Relaxed structures from a DFT study of cyclo[CH2CH2CH2CHCH2CH2CHCH] adsorbed on Si-terminated PtSi(011) (axes b < a < c)

They can include metastable forms and reference structures, such as a clean host or a free molecule. Learned potentials proposed many of the starting structures, and made any amorphous part.

A slab (C8H13Pt48Si48), relaxed in rev-vdW-DF2 with the first 48 atoms held:
117
Lattice="13.2958 0 0 -5.9615 11.8844 0 0 0 25" pbc="T T F"
Si 6.135 1.099 6
Si 12.101 1.52 6
Si 1.321 4.07 6
Si 7.286 4.491 6
Si -3.494 7.041 6
Si 2.472 7.462 6
Si 4.988 10.012 6
Si -2.342 10.433 6
Pt 3.877 0.831 6.859
Pt 8.06 2.352 6.859
Pt -0.938 3.802 6.859
Pt 3.245 5.323 6.859
Pt 7.544 6.773 6.859
Pt -1.569 8.294 6.859
Pt 2.729 9.744 6.859
Pt 6.912 11.265 6.859
Pt 10.164 0.376 7.21
Pt 1.167 1.826 7.21
Pt 5.35 3.347 7.21
Pt 9.648 4.797 7.21
Pt 0.535 6.318 7.21
Pt 4.834 7.768 7.21
Pt -4.279 9.289 7.21
Pt 0.019 10.739 7.21
Si 7.906 0.108 8.069
Si 10.422 2.658 8.069
Si 3.091 3.079 8.069
Si 5.607 5.629 8.069
Si -1.723 6.051 8.069
Si 0.793 8.601 8.069
Si 6.758 9.022 8.069
Si -4.021 11.572 8.069
Si 4.608 0.151 9.099
Si 7.124 2.701 9.099
Si -0.206 3.122 9.099
Si 2.31 5.672 9.099
Si 8.275 6.093 9.099
Si -2.505 8.643 9.099
Si 3.461 9.065 9.099
Si 5.977 11.615 9.099
Pt 0.567 0.984 9.958
Pt 4.866 2.433 9.958
Pt 9.049 3.955 9.958
Pt 0.051 5.405 9.958
Pt 4.234 6.926 9.958
Pt 8.533 8.376 9.958
Pt -0.58 9.897 9.958
Pt 3.719 11.347 9.958
Pt 11.177 1.971 10.247
Pt 6.944 0.469 10.255
Pt 2.133 3.445 10.258
Pt 6.357 4.938 10.261
Pt -2.672 6.404 10.272
Pt 1.55 7.912 10.256
Pt 5.804 9.385 10.264
Pt -3.271 10.883 10.265
Si 2.84 1.303 11.117
Si 8.917 1.657 11.084
Si 4.125 4.61 11.118
Si 6.506 7.243 11.124
Si -0.69 7.592 11.105
Si 1.692 10.213 11.12
Si 7.792 10.555 11.122
Si -1.916 4.253 11.151
Si -0.461 1.22 12.276
Si 5.507 1.655 12.289
Si 8.02 4.214 12.283
Si 0.681 4.606 12.318
Si 3.219 7.161 12.288
Si 9.19 7.578 12.28
Si -1.589 10.146 12.282
Si 4.356 10.527 12.289
Pt 10.481 0.971 12.952
Pt 1.523 2.418 13.02
Pt 10.023 5.378 13.033
Pt 0.877 6.914 13.012
Pt 5.2 8.364 13.048
Pt -3.914 9.891 13.035
Pt 0.377 11.359 13.031
Pt 5.71 3.958 13.056
Pt 3.556 0.428 13.2
Pt 7.823 1.92 13.195
Pt 3.006 4.867 13.194
Pt 7.235 6.377 13.211
Pt -1.807 7.86 13.186
Pt 2.397 9.325 13.202
Pt 6.658 10.814 13.191
Pt -1.223 3.386 13.352
Si 9.756 3.163 14.113
Si 2.649 11.632 14.124
Si 1.274 0.152 14.152
Si 3.795 2.716 14.168
Si -1.045 5.729 14.167
Si 4.944 6.113 14.169
Si 7.476 8.675 14.168
Si 0.119 9.09 14.155
H 11.955 1.635 15.374
C 11.821 2.712 15.53
H 1.053 4.461 15.602
H 9.753 5.699 15.766
C 10.334 2.931 15.916
C -0.626 5.745 16.023
H 0.044 6.625 16.057
H 9.917 1.949 16.212
C 0.264 4.544 16.371
H 0.397 2.425 16.504
C -0.409 3.178 16.52
C 10.122 5.432 16.773
C 9.933 3.928 17.005
C -1.787 6.053 16.993
H -1.935 7.146 16.977
H 8.858 3.758 17.186
H 0.792 4.767 17.317
H -0.858 3.112 17.53
H 9.443 5.949 17.473
H 10.433 3.645 17.951
H -1.443 5.812 18.018

A slab (C8H13Pt48Si48), relaxed in rev-vdW-DF2 with the first 48 atoms held:
117
Lattice="13.2958 0 0 -5.9615 11.8844 0 0 0 25" pbc="T T F"
Si 6.135 1.099 6
Si 12.101 1.52 6
Si 1.321 4.07 6
Si 7.286 4.491 6
Si -3.494 7.041 6
Si 2.472 7.462 6
Si 4.988 10.012 6
Si -2.342 10.433 6
Pt 3.877 0.831 6.859
Pt 8.06 2.352 6.859
Pt -0.938 3.802 6.859
Pt 3.245 5.323 6.859
Pt 7.544 6.773 6.859
Pt -1.569 8.294 6.859
Pt 2.729 9.744 6.859
Pt 6.912 11.265 6.859
Pt 10.164 0.376 7.21
Pt 1.167 1.826 7.21
Pt 5.35 3.347 7.21
Pt 9.648 4.797 7.21
Pt 0.535 6.318 7.21
Pt 4.834 7.768 7.21
Pt -4.279 9.289 7.21
Pt 0.019 10.739 7.21
Si 7.906 0.108 8.069
Si 10.422 2.658 8.069
Si 3.091 3.079 8.069
Si 5.607 5.629 8.069
Si -1.723 6.051 8.069
Si 0.793 8.601 8.069
Si 6.758 9.022 8.069
Si -4.021 11.572 8.069
Si 4.608 0.151 9.099
Si 7.124 2.701 9.099
Si -0.206 3.122 9.099
Si 2.31 5.672 9.099
Si 8.275 6.093 9.099
Si -2.505 8.643 9.099
Si 3.461 9.065 9.099
Si 5.977 11.615 9.099
Pt 0.567 0.984 9.958
Pt 4.866 2.433 9.958
Pt 9.049 3.955 9.958
Pt 0.051 5.405 9.958
Pt 4.234 6.926 9.958
Pt 8.533 8.376 9.958
Pt -0.58 9.897 9.958
Pt 3.719 11.347 9.958
Pt -3.265 10.883 10.245
Pt 6.949 0.474 10.263
Pt 11.172 1.962 10.253
Pt 2.138 3.443 10.26
Pt 6.362 4.939 10.263
Pt -2.683 6.418 10.268
Pt 1.542 7.909 10.26
Pt 5.807 9.383 10.266
Si 2.845 1.299 11.12
Si 8.942 1.637 11.12
Si -1.965 4.263 11.086
Si 4.132 4.606 11.123
Si 6.516 7.239 11.12
Si -0.714 7.605 11.134
Si 1.71 10.214 11.106
Si 7.796 10.556 11.11
Si -0.413 1.214 12.286
Si 5.53 1.635 12.29
Si 8.044 4.167 12.292
Si 0.732 4.614 12.294
Si 3.241 7.16 12.274
Si 9.206 7.561 12.293
Si -1.573 10.121 12.3
Si 4.401 10.561 12.28
Pt 10.559 0.979 13.024
Pt 5.722 3.946 13.043
Pt 10.033 5.361 13.047
Pt 0.904 6.93 13.021
Pt 5.217 8.365 13.042
Pt -3.913 9.886 12.982
Pt 0.407 11.318 13.044
Pt 1.551 2.432 13.053
Pt 3.577 0.417 13.201
Pt 7.83 1.868 13.2
Pt -1.229 3.402 13.164
Pt 3.028 4.875 13.208
Pt 7.257 6.348 13.192
Pt 2.471 9.35 13.192
Pt 6.695 10.806 13.199
Pt -1.819 7.842 13.322
Si 9.775 3.11 14.124
Si -0.96 5.718 14.127
Si 0.223 9.078 14.107
Si 1.301 0.159 14.164
Si 3.818 2.713 14.168
Si 4.977 6.115 14.171
Si 7.48 8.649 14.154
Si 2.697 11.623 14.176
H -2.565 9.291 15.375
C -1.893 8.44 15.542
H 1.492 7.02 15.663
H 10.156 5.574 15.879
C -0.502 9.016 15.868
C -0.996 5.436 16.016
H -1.124 4.336 16.058
H -0.647 10.072 16.168
C -2.341 5.997 16.517
H -3.636 7.694 16.509
C -2.548 7.52 16.559
H 0.952 4.902 16.73
C 1.055 7.021 16.677
C 0.245 5.737 16.877
C 0.389 8.375 16.947
H 1.197 9.103 17.134
H 1.919 6.945 17.36
H -2.524 5.588 17.528
H -2.232 7.889 17.555
H -0.074 5.678 17.936
H -0.18 8.321 17.895

A slab (C8H13Pt48Si48), relaxed in rev-vdW-DF2 with the first 48 atoms held:
117
Lattice="13.2958 0 0 -5.9615 11.8844 0 0 0 25" pbc="T T F"
Si 6.135 1.099 6
Si 12.101 1.52 6
Si 1.321 4.07 6
Si 7.286 4.491 6
Si -3.494 7.041 6
Si 2.472 7.462 6
Si 4.988 10.012 6
Si -2.342 10.433 6
Pt 3.877 0.831 6.859
Pt 8.06 2.352 6.859
Pt -0.938 3.802 6.859
Pt 3.245 5.323 6.859
Pt 7.544 6.773 6.859
Pt -1.569 8.294 6.859
Pt 2.729 9.744 6.859
Pt 6.912 11.265 6.859
Pt 10.164 0.376 7.21
Pt 1.167 1.826 7.21
Pt 5.35 3.347 7.21
Pt 9.648 4.797 7.21
Pt 0.535 6.318 7.21
Pt 4.834 7.768 7.21
Pt -4.279 9.289 7.21
Pt 0.019 10.739 7.21
Si 7.906 0.108 8.069
Si 10.422 2.658 8.069
Si 3.091 3.079 8.069
Si 5.607 5.629 8.069
Si -1.723 6.051 8.069
Si 0.793 8.601 8.069
Si 6.758 9.022 8.069
Si -4.021 11.572 8.069
Si 4.608 0.151 9.099
Si 7.124 2.701 9.099
Si -0.206 3.122 9.099
Si 2.31 5.672 9.099
Si 8.275 6.093 9.099
Si -2.505 8.643 9.099
Si 3.461 9.065 9.099
Si 5.977 11.615 9.099
Pt 0.567 0.984 9.958
Pt 4.866 2.433 9.958
Pt 9.049 3.955 9.958
Pt 0.051 5.405 9.958
Pt 4.234 6.926 9.958
Pt 8.533 8.376 9.958
Pt -0.58 9.897 9.958
Pt 3.719 11.347 9.958
Pt 2.134 3.439 10.249
Pt 6.952 0.471 10.258
Pt 11.176 1.966 10.255
Pt 6.367 4.944 10.267
Pt -2.694 6.416 10.26
Pt 5.806 9.386 10.263
Pt -3.27 10.886 10.258
Pt 1.548 7.885 10.359
Si 2.84 1.304 11.124
Si 8.943 1.645 11.114
Si -1.971 4.27 11.081
Si 4.132 4.607 11.097
Si 6.506 7.245 11.127
Si -0.708 7.608 11.058
Si 1.708 10.216 11.117
Si 7.794 10.553 11.118
Si -0.414 1.227 12.285
Si 5.522 1.654 12.287
Si 8.035 4.192 12.287
Si 0.721 4.655 12.309
Si 3.233 7.189 12.282
Si 9.176 7.593 12.271
Si -1.591 10.154 12.286
Si 4.403 10.586 12.29
Pt 10.553 1.009 13.03
Pt 5.721 3.963 13.043
Pt 5.207 8.387 13.037
Pt -3.906 9.9 13.042
Pt 0.397 11.335 13.028
Pt 1.541 2.452 13.053
Pt 9.997 5.392 13.052
Pt -1.795 7.844 13.132
Pt 3.571 0.436 13.21
Pt 7.822 1.901 13.186
Pt -1.253 3.41 13.166
Pt 3.036 4.881 13.164
Pt 7.245 6.378 13.211
Pt 2.467 9.385 13.207
Pt 6.694 10.821 13.203
Pt 0.986 6.956 13.308
Si -1.081 5.697 14.068
Si 0.123 9.101 14.114
Si 2.688 11.667 14.148
Si 1.297 0.175 14.175
Si 3.821 2.728 14.162
Si 9.758 3.142 14.164
Si 4.972 6.125 14.172
Si 7.481 8.668 14.174
H 1.674 5.463 15.34
C 1.008 6.323 15.492
H -2.363 7.751 15.583
C -0.378 5.757 15.833
H 2.254 9.235 15.987
C 0.111 9.339 16.011
H 0.254 10.436 16.066
H -0.229 4.708 16.151
H 2.771 7.091 16.398
C 1.682 7.234 16.503
C 1.432 8.754 16.548
C -1.95 7.757 16.613
H -1.864 9.88 16.64
C -1.16 9.05 16.825
C -1.271 6.414 16.901
H -2.07 5.681 17.104
H -2.837 7.824 17.266
H 1.419 6.807 17.49
H 1.552 9.097 17.593
H -0.7 6.492 17.846
H -0.885 9.122 17.896

A slab (C8H13Pt48Si48), relaxed in rev-vdW-DF2 with the first 48 atoms held:
117
Lattice="13.2958 0 0 -5.9615 11.8844 0 0 0 25" pbc="T T F"
Si 6.135 1.099 6
Si 12.101 1.52 6
Si 1.321 4.07 6
Si 7.286 4.491 6
Si -3.494 7.041 6
Si 2.472 7.462 6
Si 4.988 10.012 6
Si -2.342 10.433 6
Pt 3.877 0.831 6.859
Pt 8.06 2.352 6.859
Pt -0.938 3.802 6.859
Pt 3.245 5.323 6.859
Pt 7.544 6.773 6.859
Pt -1.569 8.294 6.859
Pt 2.729 9.744 6.859
Pt 6.912 11.265 6.859
Pt 10.164 0.376 7.21
Pt 1.167 1.826 7.21
Pt 5.35 3.347 7.21
Pt 9.648 4.797 7.21
Pt 0.535 6.318 7.21
Pt 4.834 7.768 7.21
Pt -4.279 9.289 7.21
Pt 0.019 10.739 7.21
Si 7.906 0.108 8.069
Si 10.422 2.658 8.069
Si 3.091 3.079 8.069
Si 5.607 5.629 8.069
Si -1.723 6.051 8.069
Si 0.793 8.601 8.069
Si 6.758 9.022 8.069
Si -4.021 11.572 8.069
Si 4.608 0.151 9.099
Si 7.124 2.701 9.099
Si -0.206 3.122 9.099
Si 2.31 5.672 9.099
Si 8.275 6.093 9.099
Si -2.505 8.643 9.099
Si 3.461 9.065 9.099
Si 5.977 11.615 9.099
Pt 0.567 0.984 9.958
Pt 4.866 2.433 9.958
Pt 9.049 3.955 9.958
Pt 0.051 5.405 9.958
Pt 4.234 6.926 9.958
Pt 8.533 8.376 9.958
Pt -0.58 9.897 9.958
Pt 3.719 11.347 9.958
Pt 1.549 7.912 10.245
Pt 6.953 0.472 10.26
Pt 11.176 1.968 10.263
Pt 2.131 3.447 10.269
Pt 6.357 4.938 10.259
Pt -2.674 6.412 10.266
Pt 5.802 9.388 10.263
Pt -3.271 10.875 10.253
Si 2.849 1.293 11.087
Si 8.947 1.634 11.123
Si -1.966 4.268 11.121
Si 4.1 4.634 11.135
Si 6.525 7.243 11.105
Si -0.685 7.584 11.11
Si 1.698 10.212 11.12
Si 7.795 10.55 11.12
Si -0.436 1.196 12.292
Si 5.547 1.642 12.294
Si 8.057 4.189 12.273
Si 0.726 4.59 12.294
Si 3.242 7.15 12.3
Si 9.217 7.59 12.28
Si -1.559 10.127 12.286
Si 4.383 10.549 12.29
Pt 10.537 0.975 13.043
Pt 1.553 2.39 13.049
Pt 5.719 3.958 13.019
Pt 10.032 5.394 13.042
Pt 0.902 6.915 12.983
Pt 5.222 8.347 13.043
Pt -3.884 9.892 13.024
Pt 0.404 11.345 13.054
Pt 3.586 0.431 13.165
Pt 7.844 1.904 13.208
Pt -1.224 3.377 13.192
Pt 7.287 6.378 13.19
Pt -1.785 7.834 13.2
Pt 2.43 9.331 13.201
Pt 6.684 10.782 13.2
Pt 2.997 4.871 13.324
Si 1.294 0.139 14.124
Si 3.857 2.746 14.127
Si 5.04 6.107 14.105
Si 9.792 3.143 14.171
Si -1 5.677 14.154
Si 7.513 8.652 14.175
Si 0.155 9.072 14.164
Si 2.672 11.626 14.168
H 2.256 6.318 15.379
C 2.929 5.468 15.545
H 6.311 4.045 15.655
H 1.681 2.606 15.881
C 4.321 6.044 15.867
C 3.825 2.463 16.017
H 3.698 1.363 16.059
H 4.177 7.1 16.168
C 2.482 3.025 16.519
H 1.191 4.725 16.524
C 2.279 4.548 16.566
H 5.773 1.929 16.729
C 5.879 4.048 16.671
C 5.067 2.765 16.875
C 5.216 5.403 16.943
H 6.026 6.13 17.125
H 6.745 3.971 17.351
H 2.299 2.614 17.529
H 2.602 4.914 17.56
H 4.75 2.708 17.935
H 4.652 5.351 17.894

A slab (C8H13Pt48Si48), relaxed in rev-vdW-DF2 with the first 48 atoms held:
117
Lattice="13.2958 0 0 -5.9615 11.8844 0 0 0 25" pbc="T T F"
Si 6.135 1.099 6
Si 12.101 1.52 6
Si 1.321 4.07 6
Si 7.286 4.491 6
Si -3.494 7.041 6
Si 2.472 7.462 6
Si 4.988 10.012 6
Si -2.342 10.433 6
Pt 3.877 0.831 6.859
Pt 8.06 2.352 6.859
Pt -0.938 3.802 6.859
Pt 3.245 5.323 6.859
Pt 7.544 6.773 6.859
Pt -1.569 8.294 6.859
Pt 2.729 9.744 6.859
Pt 6.912 11.265 6.859
Pt 10.164 0.376 7.21
Pt 1.167 1.826 7.21
Pt 5.35 3.347 7.21
Pt 9.648 4.797 7.21
Pt 0.535 6.318 7.21
Pt 4.834 7.768 7.21
Pt -4.279 9.289 7.21
Pt 0.019 10.739 7.21
Si 7.906 0.108 8.069
Si 10.422 2.658 8.069
Si 3.091 3.079 8.069
Si 5.607 5.629 8.069
Si -1.723 6.051 8.069
Si 0.793 8.601 8.069
Si 6.758 9.022 8.069
Si -4.021 11.572 8.069
Si 4.608 0.151 9.099
Si 7.124 2.701 9.099
Si -0.206 3.122 9.099
Si 2.31 5.672 9.099
Si 8.275 6.093 9.099
Si -2.505 8.643 9.099
Si 3.461 9.065 9.099
Si 5.977 11.615 9.099
Pt 0.567 0.984 9.958
Pt 4.866 2.433 9.958
Pt 9.049 3.955 9.958
Pt 0.051 5.405 9.958
Pt 4.234 6.926 9.958
Pt 8.533 8.376 9.958
Pt -0.58 9.897 9.958
Pt 3.719 11.347 9.958
Pt 11.192 1.987 10.244
Pt -2.668 6.402 10.23
Pt 6.946 0.471 10.268
Pt 2.137 3.439 10.264
Pt 6.365 4.936 10.256
Pt 1.54 7.908 10.269
Pt 5.798 9.377 10.262
Pt -3.267 10.881 10.269
Si 8.915 1.698 11.05
Si 2.848 1.3 11.126
Si 4.134 4.606 11.114
Si 6.509 7.23 11.112
Si -0.699 7.579 11.121
Si 1.697 10.204 11.12
Si 7.794 10.554 11.115
Si -1.988 4.27 11.188
Si -0.454 1.226 12.271
Si 5.545 1.617 12.291
Si 0.647 4.563 12.313
Si 3.211 7.13 12.288
Si 9.18 7.63 12.283
Si -1.571 10.15 12.291
Si 4.378 10.469 12.281
Si 8.119 4.162 12.4
Pt 10.494 0.891 12.816
Pt 1.515 2.405 13.037
Pt 5.737 3.934 13.018
Pt 10.012 5.506 12.96
Pt 0.876 6.878 13.046
Pt 5.196 8.328 13.052
Pt -3.903 9.908 13.065
Pt 0.418 11.312 13.08
Pt 3.584 0.428 13.208
Pt 7.866 1.88 13.153
Pt 2.996 4.838 13.182
Pt 7.228 6.362 13.193
Pt -1.779 7.898 13.217
Pt 2.416 9.305 13.217
Pt 6.686 10.79 13.192
Pt -1.364 3.37 13.313
Si -1.104 5.663 14.074
Si 2.685 11.637 14.134
Si 1.279 0.175 14.161
Si 3.821 2.711 14.157
Si 4.953 6.058 14.159
Si 7.478 8.642 14.163
Si 0.154 9.084 14.169
Si 10 2.46 14.68
H 11.096 0.412 15.682
H 7.177 3.359 15.658
H 9.364 4.67 15.72
H 6.898 0.794 15.774
C 8.996 0.146 16.008
C 10.255 1.052 15.989
C 9.307 3.621 16.055
C 7.868 3.332 16.52
H 3.281 11.095 16.538
C 7.651 0.707 16.581
H 11.278 3.872 16.927
C 10.342 3.338 17.162
H 7.574 4.181 17.165
C 10.646 1.81 17.284
C 7.609 2.051 17.33
H 1.283 11.82 17.255
H 11.726 1.675 17.446
H 6.578 2.134 17.716
H 9.984 3.746 18.124
H 10.149 1.373 18.162
H 8.25 2.031 18.225
